Relaxed surfaces of BaMg2Bi2 (I4/mmm)

Miller indices refer to the conventional cell with roughly a = 4.7 Å, c = 15.0 Å. A slab's termination, or an adsorbate's site, needn't be the most stable one. Unless it was free, the lattice is the bulk crystal's, which may come from another functional.

A (001) slab (4 Ba, 8 Bi and 8 Mg atoms), relaxed in r2SCAN+rVV10:
20
Lattice="6.541 0 0 0 6.541 0 0 0 30.7806" pbc="T T F"
Ba 0 0 8.72
Bi 3.271 0 9.834
Bi 0 3.271 9.834
Mg 1.681 1.681 11.641
Mg 4.86 1.681 11.641
Mg 1.681 4.86 11.641
Mg 4.86 4.86 11.641
Bi 0 0 13.383
Bi 3.271 3.271 13.549
Ba 3.271 0 15.39
Ba 0 3.271 15.39
Bi 0 0 17.231
Bi 3.271 3.271 17.398
Mg 1.589 1.589 19.139
Mg 4.952 1.589 19.139
Mg 1.589 4.952 19.139
Mg 4.952 4.952 19.139
Bi 3.271 0 20.946
Bi 0 3.271 20.946
Ba 3.271 3.271 22.06

A (001) slab (2 Ba, 4 Bi and 4 Mg atoms), relaxed in r2SCAN+rVV10 with the first 5 atoms held:
10
Lattice="4.6252 0 0 0 4.6252 0 0 0 28.8628" pbc="T T F"
Bi 2.313 2.313 11.555
Ba 0 0 13.472
Bi 2.313 2.313 15.39
Mg 2.313 0 17.218
Mg 0 2.313 17.218
Bi 0 0 7.865
Mg 2.313 0 9.655
Mg 0 2.313 9.655
Bi 0 0 19.153
Ba 2.313 2.313 20.341

A (103) slab (5 Ba, 10 Bi and 10 Mg atoms), relaxed in r2SCAN+rVV10:
25
Lattice="4.6252 0 0 -2.3126 10.2097 0 0 0 31.0697" pbc="T T F"
Mg 2.313 2.708 8.027
Bi 0 9.985 8.282
Bi 0 4.113 8.929
Ba 2.313 7.23 9.063
Mg 0 1.124 9.508
Mg 0 9.821 11.242
Bi 0 6.886 11.82
Ba 2.313 3.861 12.065
Bi 0 0.936 12.506
Mg 2.313 8.274 13.051
Mg 0 6.683 14.745
Bi 0 3.753 15.093
Ba 2.313 0.781 15.535
Bi 2.313 8.018 15.976
Mg 2.313 5.088 16.325
Mg 0 3.498 18.019
Bi 0 0.626 18.563
Ba 0 7.911 19.005
Bi 2.313 4.885 19.25
Mg 2.313 1.95 19.827
Mg 0 0.438 21.562
Ba 0 4.542 22.007
Bi 2.313 7.658 22.141
Bi 2.313 1.786 22.788
Mg 0 9.063 23.042

A (105) slab (12 Ba, 24 Bi and 24 Mg atoms), relaxed in r2SCAN+rVV10:
60
Lattice="9.2504 0 0 -2.3126 13.7771 0 0 0 30.8877" pbc="T T F"
Bi 2.341 3.256 8.252
Bi 6.911 3.259 8.253
Ba 0 0.739 8.411
Mg 2.303 6.092 8.666
Mg 6.95 6.096 8.672
Mg 0.001 4.228 9.744
Mg 4.626 4.157 9.762
Bi 4.624 7.215 9.863
Bi 0.004 7.258 9.879
Ba 2.318 9.963 10.717
Bi -0.019 12.852 10.654
Bi 4.644 12.852 10.654
Ba 6.933 9.934 10.77
Mg 2.366 2.132 10.949
Mg 6.885 2.133 10.949
Mg 4.625 0.092 12.146
Mg 0 0.073 12.256
Bi 0.001 2.998 12.535
Bi 4.625 3.027 12.597
Ba 2.311 5.985 12.862
Ba 6.937 5.974 12.876
Bi 0.004 8.974 13.323
Bi 4.621 8.965 13.324
Mg -0.016 11.945 13.507
Mg 4.642 11.942 13.506
Mg 2.315 10.022 14.824
Mg 6.936 10.007 14.831
Bi 2.314 12.944 14.988
Bi 6.936 12.933 15.083
Ba 2.307 2.134 15.441
Ba 6.943 2.129 15.446
Bi 0.002 5.107 15.805
Bi 4.623 5.096 15.9
Mg 0.002 8.033 16.056
Mg 4.623 8.018 16.064
Mg 2.296 6.098 17.382
Mg 6.954 6.095 17.381
Bi 2.317 9.075 17.564
Bi 6.934 9.066 17.565
Ba 0.001 12.066 18.012
Ba 4.626 12.055 18.026
Bi 4.625 1.235 18.29
Bi -0.001 1.265 18.353
Mg 0 4.19 18.632
Mg 4.625 4.171 18.742
Mg 2.365 2.13 19.938
Mg 6.884 2.131 19.939
Ba 0.005 8.106 20.117
Bi 2.293 5.187 20.234
Bi 6.957 5.188 20.234
Ba 4.62 8.077 20.171
Bi 2.314 10.824 21.025
Bi 6.934 10.782 21.009
Mg -0.001 0.035 21.144
Mg 4.625 0.105 21.125
Mg -0.012 11.944 22.216
Mg 4.635 11.947 22.222
Ba 0 3.524 22.477
Bi 2.339 1.004 22.635
Bi 6.91 1.007 22.636

A (104) slab (8 Ba, 16 Bi and 16 Mg atoms), relaxed in r2SCAN+rVV10 with the first 15 atoms held:
40
Lattice="4.6252 0 0 0 23.8054 0 0 0 27.4424" pbc="T T F"
Bi 0 23.718 12.231
Ba 2.313 2.916 12.266
Bi 0 5.92 12.301
Mg 0 8.868 12.266
Mg 0 20.77 12.266
Mg 2.313 7.07 13.721
Bi 2.313 10.018 13.686
Ba 0 13.022 13.721
Mg 2.313 18.973 13.721
Bi 2.313 16.026 13.756
Bi 0 20.123 15.141
Bi 0 2.326 15.212
Mg 0 5.273 15.177
Mg 0 17.176 15.177
Ba 2.313 23.127 15.177
Bi 2.313 23.48 7.891
Mg 2.313 2.597 7.955
Ba 0 20.967 8.43
Bi 0 3.782 9.061
Mg 0 0.835 9.336
Bi 0 9.537 9.351
Mg 0 12.445 9.463
Ba 2.313 6.741 9.686
Bi 2.313 13.723 10.523
Bi 2.313 19.555 10.707
Mg 2.313 10.677 10.767
Mg 2.313 22.682 10.779
Ba 0 16.585 11.133
Ba 0 9.21 16.369
Bi 2.313 6.438 16.575
Mg 2.313 15.369 16.706
Mg 2.313 3.433 16.816
Bi 2.313 12.348 16.796
Mg 0 13.586 17.909
Ba 2.313 19.365 17.916
Mg 0 1.466 18.138
Bi 0 16.521 18.065
Bi 0 22.111 18.237
Mg 2.313 23.442 19.294
Bi 2.313 2.466 19.533
